Relaxed structures: Fm-3m NaF(100) on Pm-3m CsPbF3(100)

9 cells of NaF(100) on 4 of CsPbF3(100), with [01-1] along [010]; the film is strained by −0.4% and −0.4% in the plane and +0.4% along its normal. The learned potential PET-MAD placed the film on the substrate, for up to three pairs of terminations. DFT then relaxed up to 6 Å on each side of the interface, with the rest of the substrate held and the rest of the film rigid, and the same atoms of each slab alone.

The interface (16 Cs, 120 F, 72 Na and 16 Pb atoms), relaxed in r2SCAN+rVV10:
224
Lattice="9.603 0 0 0 9.603 0 0 0 50.4" pbc="T T F"
Pb 2.391 2.399 7.554
Pb 7.192 2.399 7.554
Pb 2.391 7.2 7.554
Pb 7.192 7.2 7.554
F 2.389 0.002 7.963
F 7.191 0.002 7.963
F 4.801 2.4 7.964
F 9.602 2.4 7.964
F 2.389 4.804 7.963
F 7.191 4.804 7.963
F 4.801 7.201 7.964
F 9.602 7.201 7.964
F 2.397 2.399 9.762
F 7.199 2.399 9.762
F 2.397 7.201 9.762
F 7.199 7.201 9.762
Cs 4.796 -0.001 9.902
Cs 9.597 -0.001 9.902
Cs 4.796 4.801 9.902
Cs 9.597 4.801 9.902
F 2.401 0 12.252
F 7.202 0 12.252
F 0 2.401 12.252
Pb 2.401 2.401 12.252
F 4.801 2.401 12.252
Pb 7.202 2.401 12.252
F 2.401 4.801 12.252
F 7.202 4.801 12.252
F 0 7.202 12.252
Pb 2.401 7.202 12.252
F 4.801 7.202 12.252
Pb 7.202 7.202 12.252
Cs 0 0 14.653
Cs 4.801 0 14.653
F 2.401 2.401 14.653
F 7.202 2.401 14.653
Cs 0 4.801 14.653
Cs 4.801 4.801 14.653
F 2.401 7.202 14.653
F 7.202 7.202 14.653
F 2.401 0 17.054
F 7.202 0 17.054
F 0 2.401 17.054
Pb 2.401 2.401 17.054
F 4.801 2.401 17.054
Pb 7.202 2.401 17.054
F 2.401 4.801 17.054
F 7.202 4.801 17.054
F 0 7.202 17.054
Pb 2.401 7.202 17.054
F 4.801 7.202 17.054
Pb 7.202 7.202 17.054
Cs 0 0 19.454
Cs 4.801 0 19.454
F 2.401 2.401 19.454
F 7.202 2.401 19.454
Cs 0 4.801 19.454
Cs 4.801 4.801 19.454
F 2.401 7.202 19.454
F 7.202 7.202 19.454
F 2.31 4.616 21.496
F 7.283 4.618 21.493
F 4.799 2.544 21.605
F 4.822 7.429 21.581
Pb 2.421 2.369 21.884
Pb 7.185 2.37 21.885
F 9.602 2.446 21.905
Pb 2.434 7.104 21.853
Pb 7.197 7.105 21.854
F 2.272 9.405 21.857
F 7.357 9.408 21.869
F 0.02 7.241 22.017
Cs 4.81 4.899 23.686
Cs 0.011 4.756 23.918
Cs 0.014 9.483 23.949
Cs 4.814 9.465 23.892
F 2.561 3.068 24.176
F 7.066 3.074 24.175
F 2.823 7.24 24.223
F 6.8 7.232 24.221
Na 3.144 3.384 26.463
Na 6.512 3.385 26.462
F 4.828 5.044 26.543
Na 3.162 6.718 26.476
Na 6.493 6.716 26.474
F 4.828 1.779 26.614
F 1.55 5.054 26.659
F 8.11 5.054 26.658
F 4.828 8.33 26.672
F 1.573 1.798 26.836
F 8.088 1.798 26.829
F 1.556 8.326 26.789
F 8.104 8.326 26.78
Na 3.18 0.262 26.872
Na 6.478 0.262 26.867
Na 0.03 3.4 26.9
Na 0.03 6.695 26.864
Na 0.029 0.275 27.064
Na 4.831 5.055 28.874
Na 4.831 1.886 28.99
F 3.23 3.454 28.964
F 6.432 3.454 28.962
Na 1.659 5.056 29.004
Na 8.003 5.056 29.004
F 3.227 6.66 28.958
F 6.435 6.66 28.956
Na 4.831 8.229 29.006
F 3.239 0.255 29.08
F 6.424 0.255 29.077
Na 1.65 1.873 29.118
Na 8.012 1.873 29.116
F 0.029 3.463 29.097
F 0.029 6.652 29.076
Na 1.647 8.241 29.099
Na 8.016 8.241 29.096
F 0.029 0.254 29.197
F 4.832 1.865 31.32
Na 3.244 3.468 31.316
Na 6.42 3.468 31.316
F 1.641 5.058 31.325
F 4.832 5.058 31.291
F 8.023 5.058 31.324
Na 3.242 6.646 31.316
Na 6.422 6.646 31.315
F 4.832 8.248 31.324
Na 0.03 0.254 31.401
Na 3.244 0.255 31.356
Na 6.42 0.255 31.354
F 1.641 1.865 31.367
F 8.022 1.865 31.366
Na 0.03 3.468 31.362
Na 0.03 6.647 31.353
F 1.641 8.248 31.359
F 8.023 8.248 31.358
F 0.03 0.255 33.636
F 3.232 0.255 33.636
F 6.433 0.255 33.636
Na 1.631 1.856 33.636
Na 4.832 1.856 33.636
Na 8.033 1.856 33.636
F 0.03 3.456 33.636
F 3.232 3.456 33.636
F 6.433 3.456 33.636
Na 1.631 5.057 33.636
Na 4.832 5.057 33.636
Na 8.033 5.057 33.636
F 0.03 6.657 33.636
F 3.232 6.657 33.636
F 6.433 6.657 33.636
Na 1.631 8.258 33.636
Na 4.832 8.258 33.636
Na 8.033 8.258 33.636
Na 0.03 0.255 35.919
Na 3.232 0.255 35.919
Na 6.433 0.255 35.919
F 1.631 1.856 35.919
F 4.832 1.856 35.919
F 8.033 1.856 35.919
Na 0.03 3.456 35.919
Na 3.232 3.456 35.919
Na 6.433 3.456 35.919
F 1.631 5.057 35.919
F 4.832 5.057 35.919
F 8.033 5.057 35.919
Na 0.03 6.657 35.919
Na 3.232 6.657 35.919
Na 6.433 6.657 35.919
F 1.631 8.258 35.919
F 4.832 8.258 35.919
F 8.033 8.258 35.919
F 0.03 0.255 38.2
F 3.232 0.255 38.2
F 6.433 0.255 38.2
Na 1.631 1.856 38.2
Na 4.832 1.856 38.2
Na 8.033 1.856 38.2
F 0.03 3.456 38.2
F 3.232 3.456 38.2
F 6.433 3.456 38.2
Na 1.631 5.057 38.2
Na 4.832 5.057 38.2
Na 8.033 5.057 38.2
F 0.03 6.657 38.2
F 3.232 6.657 38.2
F 6.433 6.657 38.2
Na 1.631 8.258 38.2
Na 4.832 8.258 38.2
Na 8.033 8.258 38.2
Na 0.036 0.258 40.498
Na 3.237 0.258 40.498
Na 6.438 0.258 40.498
F 1.638 1.859 40.492
F 4.839 1.859 40.492
F 8.04 1.859 40.492
Na 0.036 3.459 40.498
Na 3.237 3.459 40.498
Na 6.438 3.459 40.498
F 1.638 5.06 40.492
F 4.839 5.06 40.492
F 8.04 5.06 40.492
Na 0.036 6.66 40.498
Na 3.237 6.66 40.498
Na 6.438 6.66 40.498
F 1.638 8.261 40.492
F 4.839 8.261 40.492
F 8.04 8.261 40.492
F 0.033 0.254 42.812
F 3.233 0.254 42.812
F 6.434 0.254 42.812
Na 1.632 1.853 42.775
Na 4.833 1.853 42.775
Na 8.034 1.853 42.775
F 0.033 3.455 42.812
F 3.233 3.455 42.812
F 6.434 3.455 42.812
Na 1.632 5.054 42.775
Na 4.833 5.054 42.775
Na 8.034 5.054 42.775
F 0.033 6.655 42.812
F 3.233 6.655 42.812
F 6.434 6.655 42.812
Na 1.632 8.255 42.775
Na 4.833 8.255 42.775
Na 8.034 8.255 42.775

The strained slab of Fm-3m NaF(100) alone (72 F and 72 Na atoms), relaxed in r2SCAN+rVV10:
144
Lattice="9.603 0 0 0 9.603 0 0 0 30.24" pbc="T T F"
Na 0.038 0.258 7.114
Na 3.239 0.257 7.112
Na 6.44 0.257 7.112
F 1.639 1.858 7.097
F 4.84 1.858 7.095
F 8.04 1.858 7.096
Na 0.038 3.458 7.114
Na 3.239 3.459 7.111
Na 6.439 3.459 7.112
F 1.638 5.059 7.095
F 4.84 5.059 7.096
F 8.041 5.059 7.095
Na 0.038 6.66 7.111
Na 3.239 6.66 7.113
Na 6.44 6.66 7.113
F 1.639 8.26 7.095
F 4.84 8.26 7.096
F 8.041 8.26 7.095
F 0.037 0.259 9.4
F 3.238 0.259 9.4
F 6.439 0.259 9.4
Na 1.638 1.86 9.396
Na 4.839 1.859 9.394
Na 8.039 1.859 9.396
F 0.037 3.46 9.4
F 3.239 3.461 9.399
F 6.439 3.46 9.399
Na 1.637 5.06 9.395
Na 4.838 5.061 9.395
Na 8.039 5.06 9.395
F 0.037 6.661 9.399
F 3.238 6.661 9.399
F 6.44 6.661 9.399
Na 1.637 8.261 9.396
Na 4.838 8.261 9.396
Na 8.04 8.261 9.395
Na 0.036 0.26 11.694
Na 3.238 0.26 11.694
Na 6.438 0.26 11.693
F 1.638 1.861 11.693
F 4.839 1.861 11.692
F 8.04 1.861 11.693
Na 0.036 3.461 11.694
Na 3.238 3.461 11.692
Na 6.438 3.461 11.692
F 1.638 5.062 11.693
F 4.839 5.062 11.692
F 8.04 5.062 11.693
Na 0.037 6.662 11.693
Na 3.238 6.662 11.693
Na 6.439 6.662 11.693
F 1.638 8.263 11.693
F 4.839 8.263 11.693
F 8.04 8.263 11.693
F 0.037 0.261 13.986
F 3.238 0.261 13.986
F 6.439 0.261 13.986
Na 1.638 1.862 13.986
Na 4.839 1.862 13.986
Na 8.04 1.862 13.986
F 0.037 3.462 13.986
F 3.238 3.462 13.986
F 6.439 3.462 13.986
Na 1.638 5.063 13.986
Na 4.839 5.063 13.986
Na 8.04 5.063 13.986
F 0.037 6.663 13.986
F 3.238 6.663 13.986
F 6.439 6.663 13.986
Na 1.638 8.264 13.986
Na 4.839 8.264 13.986
Na 8.04 8.264 13.986
Na 0.037 0.261 16.268
Na 3.238 0.261 16.268
Na 6.439 0.261 16.268
F 1.638 1.862 16.268
F 4.839 1.862 16.268
F 8.04 1.862 16.268
Na 0.037 3.462 16.268
Na 3.238 3.462 16.268
Na 6.439 3.462 16.268
F 1.638 5.063 16.268
F 4.839 5.063 16.268
F 8.04 5.063 16.268
Na 0.037 6.663 16.268
Na 3.238 6.663 16.268
Na 6.439 6.663 16.268
F 1.638 8.264 16.268
F 4.839 8.264 16.268
F 8.04 8.264 16.268
F 0.037 0.261 18.55
F 3.238 0.261 18.55
F 6.439 0.261 18.55
Na 1.638 1.862 18.55
Na 4.839 1.862 18.55
Na 8.04 1.862 18.55
F 0.037 3.462 18.55
F 3.238 3.462 18.55
F 6.439 3.462 18.55
Na 1.638 5.063 18.55
Na 4.839 5.063 18.55
Na 8.04 5.063 18.55
F 0.037 6.663 18.55
F 3.238 6.663 18.55
F 6.439 6.663 18.55
Na 1.638 8.264 18.55
Na 4.839 8.264 18.55
Na 8.04 8.264 18.55
Na 0.043 0.264 20.847
Na 3.244 0.264 20.847
Na 6.445 0.264 20.847
F 1.645 1.865 20.841
F 4.846 1.865 20.841
F 8.047 1.865 20.841
Na 0.043 3.465 20.847
Na 3.244 3.465 20.847
Na 6.445 3.465 20.847
F 1.645 5.066 20.841
F 4.846 5.066 20.841
F 8.047 5.066 20.841
Na 0.043 6.666 20.847
Na 3.244 6.666 20.847
Na 6.445 6.666 20.847
F 1.645 8.267 20.841
F 4.846 8.267 20.841
F 8.047 8.267 20.841
Na 1.639 1.859 23.125
Na 4.84 1.859 23.125
Na 8.041 1.859 23.125
Na 1.639 5.06 23.125
Na 4.84 5.06 23.125
Na 8.041 5.06 23.125
Na 1.639 8.261 23.125
Na 4.84 8.261 23.125
Na 8.041 8.261 23.125
F 0.04 0.26 23.161
F 3.24 0.26 23.161
F 6.441 0.26 23.161
F 0.04 3.461 23.161
F 3.24 3.461 23.161
F 6.441 3.461 23.161
F 0.04 6.661 23.161
F 3.24 6.661 23.161
F 6.441 6.661 23.161

The interface (16 Cs, 120 F, 72 Na and 16 Pb atoms), relaxed in r2SCAN+rVV10:
224
Lattice="9.603 0 0 0 9.603 0 0 0 50.4" pbc="T T F"
F 2.376 2.401 7.479
F 7.177 2.401 7.479
F 2.376 7.202 7.479
F 7.177 7.202 7.479
Cs 0.022 0.003 7.643
Cs 4.823 0.003 7.643
Cs 0.022 4.804 7.643
Cs 4.823 4.804 7.643
F 2.346 0.023 9.67
F 7.148 0.023 9.67
F 0.057 2.371 9.665
F 4.858 2.371 9.665
F 2.346 4.824 9.67
F 7.148 4.824 9.67
F 0.057 7.172 9.665
F 4.858 7.172 9.665
Pb 2.434 2.416 9.778
Pb 7.235 2.416 9.778
Pb 2.434 7.218 9.778
Pb 7.235 7.218 9.778
Cs 0 0 12.319
Cs 4.801 0 12.319
F 2.401 2.401 12.319
F 7.202 2.401 12.319
Cs 0 4.801 12.319
Cs 4.801 4.801 12.319
F 2.401 7.202 12.319
F 7.202 7.202 12.319
F 2.401 0 14.719
F 7.202 0 14.719
F 0 2.401 14.719
Pb 2.401 2.401 14.719
F 4.801 2.401 14.719
Pb 7.202 2.401 14.719
F 2.401 4.801 14.719
F 7.202 4.801 14.719
F 0 7.202 14.719
Pb 2.401 7.202 14.719
F 4.801 7.202 14.719
Pb 7.202 7.202 14.719
Cs 0 0 17.12
Cs 4.801 0 17.12
F 2.401 2.401 17.12
F 7.202 2.401 17.12
Cs 0 4.801 17.12
Cs 4.801 4.801 17.12
F 2.401 7.202 17.12
F 7.202 7.202 17.12
F 2.401 0 19.521
F 7.202 0 19.521
F 0 2.401 19.521
Pb 2.401 2.401 19.521
F 4.801 2.401 19.521
Pb 7.202 2.401 19.521
F 2.401 4.801 19.521
F 7.202 4.801 19.521
F 0 7.202 19.521
Pb 2.401 7.202 19.521
F 4.801 7.202 19.521
Pb 7.202 7.202 19.521
Cs 9.601 4.794 21.708
Cs 4.802 4.792 21.855
Cs 0 9.59 21.855
F 2.632 2.139 21.983
F 6.965 2.145 21.983
F 2.635 7.416 21.981
F 6.965 7.412 21.982
Cs 4.801 9.585 21.99
F 9.599 2.432 23.488
F 2.357 4.767 23.485
F 7.245 4.768 23.489
F 9.601 7.146 23.487
Pb 2.344 2.438 24.161
Pb 7.256 2.438 24.162
F 4.797 2.519 24.171
Pb 2.343 7.127 24.164
F 4.799 7.051 24.166
Pb 7.257 7.128 24.164
F 2.263 9.567 24.17
F 7.336 9.568 24.167
Na 4.794 3.152 26.676
Na 4.794 6.329 26.677
Na 1.579 9.549 26.676
Na 4.793 9.544 26.726
Na 8.006 9.549 26.678
F 3.161 1.574 26.822
F 6.425 1.574 26.823
F 9.594 1.577 26.85
F 3.155 4.739 26.843
F 6.43 4.739 26.845
F 3.159 7.91 26.816
F 6.428 7.911 26.817
F 9.594 7.905 26.839
Na 1.556 3.173 27.048
F 9.594 4.737 27.005
Na 1.556 6.303 27.037
Na 8.029 6.303 27.039
Na 8.028 3.173 27.05
Na 3.202 1.527 29.125
Na 6.382 1.527 29.126
F 4.792 3.131 29.115
F 4.792 6.346 29.111
Na 3.201 7.948 29.123
Na 6.384 7.948 29.124
F 1.599 9.539 29.113
F 4.792 9.538 29.097
F 7.986 9.539 29.114
Na 9.594 1.506 29.163
F 1.591 3.138 29.232
F 7.994 3.138 29.233
Na 3.223 4.737 29.159
Na 6.362 4.737 29.161
F 1.591 6.338 29.226
F 7.994 6.338 29.227
Na 9.594 7.969 29.157
Na 9.594 4.738 29.279
F 3.197 1.529 31.445
F 6.386 1.529 31.446
Na 4.792 3.129 31.442
Na 4.792 6.343 31.441
F 3.197 7.942 31.444
F 6.387 7.942 31.444
Na 1.598 9.537 31.441
Na 4.792 9.537 31.437
Na 7.986 9.537 31.442
F 9.594 1.526 31.459
Na 1.598 3.128 31.482
Na 7.985 3.128 31.482
F 3.2 4.736 31.457
F 6.384 4.736 31.458
F 9.594 4.736 31.505
Na 1.598 6.343 31.48
Na 7.986 6.344 31.48
F 9.594 7.945 31.456
Na 3.191 1.534 33.753
Na 6.392 1.534 33.753
Na 9.593 1.534 33.753
F 1.591 3.135 33.753
F 4.792 3.135 33.753
F 7.993 3.135 33.753
Na 3.191 4.735 33.753
Na 6.392 4.735 33.753
Na 9.593 4.735 33.753
F 1.591 6.336 33.753
F 4.792 6.336 33.753
F 7.993 6.336 33.753
Na 3.191 7.936 33.753
Na 6.392 7.936 33.753
Na 9.593 7.936 33.753
F 1.591 9.537 33.753
F 4.792 9.537 33.753
F 7.993 9.537 33.753
F 3.191 1.534 36.035
F 6.392 1.534 36.035
F 9.593 1.534 36.035
Na 1.591 3.135 36.035
Na 4.792 3.135 36.035
Na 7.993 3.135 36.035
F 3.191 4.735 36.035
F 6.392 4.735 36.035
F 9.593 4.735 36.035
Na 1.591 6.336 36.035
Na 4.792 6.336 36.035
Na 7.993 6.336 36.035
F 3.191 7.936 36.035
F 6.392 7.936 36.035
F 9.593 7.936 36.035
Na 1.591 9.537 36.035
Na 4.792 9.537 36.035
Na 7.993 9.537 36.035
Na 3.191 1.534 38.317
Na 6.392 1.534 38.317
Na 9.593 1.534 38.317
F 1.591 3.135 38.317
F 4.792 3.135 38.317
F 7.993 3.135 38.317
Na 3.191 4.735 38.317
Na 6.392 4.735 38.317
Na 9.593 4.735 38.317
F 1.591 6.336 38.317
F 4.792 6.336 38.317
F 7.993 6.336 38.317
Na 3.191 7.936 38.317
Na 6.392 7.936 38.317
Na 9.593 7.936 38.317
F 1.591 9.537 38.317
F 4.792 9.537 38.317
F 7.993 9.537 38.317
F 3.199 1.538 40.608
F 6.4 1.538 40.608
F 9.601 1.538 40.608
Na 1.597 3.138 40.614
Na 4.798 3.138 40.614
Na 7.999 3.138 40.614
F 3.199 4.739 40.608
F 6.4 4.739 40.608
F 9.601 4.739 40.608
Na 1.597 6.339 40.614
Na 4.798 6.339 40.614
Na 7.999 6.339 40.614
F 3.199 7.94 40.608
F 6.4 7.94 40.608
F 9.601 7.94 40.608
Na 1.597 9.54 40.614
Na 4.798 9.54 40.614
Na 7.999 9.54 40.614
Na 3.192 1.532 42.892
Na 6.393 1.532 42.892
Na 9.594 1.532 42.892
F 1.593 3.133 42.928
F 4.794 3.133 42.928
F 7.995 3.133 42.928
Na 3.192 4.732 42.892
Na 6.393 4.732 42.892
Na 9.594 4.732 42.892
F 1.593 6.334 42.928
F 4.794 6.334 42.928
F 7.995 6.334 42.928
Na 3.192 7.933 42.892
Na 6.393 7.933 42.892
Na 9.594 7.933 42.892
F 1.593 9.535 42.928
F 4.794 9.535 42.928
F 7.995 9.535 42.928
